Relaxed surfaces of LaNiGe2 (Cmcm)

Miller indices refer to the conventional cell with roughly a = 4.3 Å, b = 16.9 Å, c = 4.2 Å. A slab's termination, or an adsorbate's site, needn't be the most stable one. Unless it was free, the lattice is the bulk crystal's, which may come from another functional.

A (131) slab (16 Ge, 8 La and 8 Ni atoms), relaxed in r2SCAN:
32
Lattice="6.0584 0 0 1.4186 9.5743 0 0 0 25.2354" pbc="T T F"
Ni 5.383 4.263 8.388
Ge 6.941 8.266 8.395
La 2.278 5.356 8.473
Ge 0.879 2.517 8.636
Ge 3.815 2.54 8.633
Ge 5.275 6.509 8.809
La 3.787 9.366 8.825
Ni 5.382 0.824 9.346
Ni 2.372 2.887 10.569
Ge 3.833 7.006 10.953
La 5.38 4.03 11.095
Ge 0.824 1.205 11.237
Ge 3.946 1.195 11.238
La 6.854 7.954 11.533
Ge 2.349 4.984 11.596
Ni 3.828 9.108 12.055
Ni 5.451 1.418 13.181
Ge 0.873 5.542 13.64
La 2.426 2.573 13.702
Ge 2.398 9.321 13.998
Ge 5.333 9.332 13.997
La 3.9 6.497 14.141
Ge 5.447 3.521 14.282
Ni 6.908 7.64 14.666
Ni 2.479 0.128 15.889
La 5.493 1.161 16.411
Ge 4.005 4.017 16.426
Ge 2.342 8.01 16.599
Ge 5.464 7.987 16.602
Ge 2.339 2.261 16.841
La 0.944 5.171 16.763
Ni 3.897 6.263 16.847

A (110) slab (12 Ge, 6 La and 6 Ni atoms), relaxed in r2SCAN:
24
Lattice="4.2384 0 0 0 8.7014 0 0 0 27.3059" pbc="T T F"
La 1.06 6.794 8.042
Ge 3.179 4.55 8.338
Ni 1.06 3.574 8.852
Ge 1.06 1.232 8.965
Ge 3.179 8.593 9.673
Ni 3.179 6.292 10.213
Ge 1.06 5.174 10.572
La 3.179 2.83 11.058
La 1.06 8.027 12.027
Ge 3.179 5.708 12.593
Ni 1.06 4.606 12.896
Ge 1.06 2.31 13.416
Ge 3.179 0.921 13.89
Ni 3.179 7.326 14.41
Ge 1.06 6.224 14.713
La 3.179 3.905 15.279
La 1.06 0.4 16.248
Ge 3.179 6.757 16.734
Ni 1.06 5.64 17.092
Ge 1.06 3.339 17.633
Ge 3.179 1.998 18.341
Ni 3.179 8.358 18.454
Ge 1.06 7.382 18.968
La 3.179 5.138 19.264

A (001) slab (12 Ge, 6 La and 6 Ni atoms), relaxed in r2SCAN:
24
Lattice="4.329 0 0 2.1645 8.4279 0 0 0 26.2361" pbc="T T F"
Ge 2.164 4.253 7.712
La 4.328 1.887 7.834
Ge 4.329 7.785 7.826
Ni 4.328 5.407 7.95
Ge 2.164 0.721 9.911
Ni 2.165 3.085 9.914
Ge 4.329 4.199 9.93
La 2.165 6.61 9.919
Ni 4.329 5.345 12.033
La 4.329 1.849 12.068
Ge 2.165 4.197 12.063
Ge 4.329 7.712 12.065
Ge 2.164 0.716 14.171
Ni 2.164 3.083 14.204
Ge 4.329 4.231 14.173
La 2.164 6.579 14.168
La 4.329 1.818 16.317
Ge 2.164 4.228 16.306
Ni 4.329 5.343 16.322
Ge 4.329 7.706 16.325
Ni 2.165 3.021 18.286
Ge 2.165 0.643 18.41
La 2.165 6.541 18.402
Ge 4.33 4.175 18.524

A (111) slab (32 Ge, 16 La and 16 Ni atoms), relaxed in r2SCAN:
64
Lattice="8.7014 0 0 2.1537 11.9239 0 0 0 27.5632" pbc="T T F"
Ge 3.997 1.345 8.078
Ge 5.668 10.573 8.089
Ge 9.815 6.545 8.708
Ge 8.731 0.584 8.848
La 1.784 3.413 8.91
La 2.87 9.397 8.903
Ni 2.23 0.278 9.231
Ni 3.243 6.227 9.5
Ni 5.186 2.67 9.631
Ni 6.335 8.896 9.613
La 6.873 5.634 9.687
Ge 7.496 2.494 9.789
Ge 8.584 8.367 9.832
La 8.078 11.547 9.816
Ge 4.105 4.445 10.721
Ge 4.682 7.593 10.696
Ge 3.486 1.514 10.825
Ge 5.11 10.55 10.809
Ge 8.858 3.656 11.657
Ge 9.959 9.61 11.673
La 1.791 6.461 11.896
La 0.667 0.514 11.971
Ni 2.439 3.233 12.087
Ni 3.543 9.218 12.073
Ni 5.151 5.849 12.41
Ni 6.232 11.802 12.489
La 5.853 2.635 12.71
La 6.932 8.626 12.697
Ge 7.438 5.437 12.799
Ge 8.54 11.388 12.931
Ge 3.549 4.56 13.735
Ge 4.111 7.562 13.744
Ge 2.998 1.595 13.828
Ge 4.591 10.517 13.82
Ge 8.863 6.691 14.632
Ge 7.811 0.718 14.765
La 0.695 3.52 14.854
La 1.77 9.453 14.866
Ni 2.47 6.277 15.074
Ni 1.396 0.306 15.153
Ni 4.109 2.923 15.477
Ni 5.158 8.861 15.49
La 5.881 5.641 15.592
La 6.91 11.618 15.667
Ge 6.391 2.499 15.906
Ge 7.444 8.469 15.89
Ge 3.061 4.641 16.739
Ge 2.443 1.71 16.842
Ge 3.591 7.529 16.754
Ge 4.02 10.486 16.867
La 9.325 6.532 17.748
Ge 8.819 9.712 17.731
Ge 7.753 3.661 17.775
La 8.376 0.521 17.876
Ni 1.361 3.485 17.932
Ni 2.366 9.183 17.95
Ni 5.458 11.852 18.064
Ni 4.318 5.877 18.332
La 4.764 2.742 18.653
Ge 6.518 5.571 18.716
La 5.831 8.682 18.661
Ge 7.588 11.534 18.855
Ge 2.551 4.81 19.485
Ge 3.034 7.506 19.474
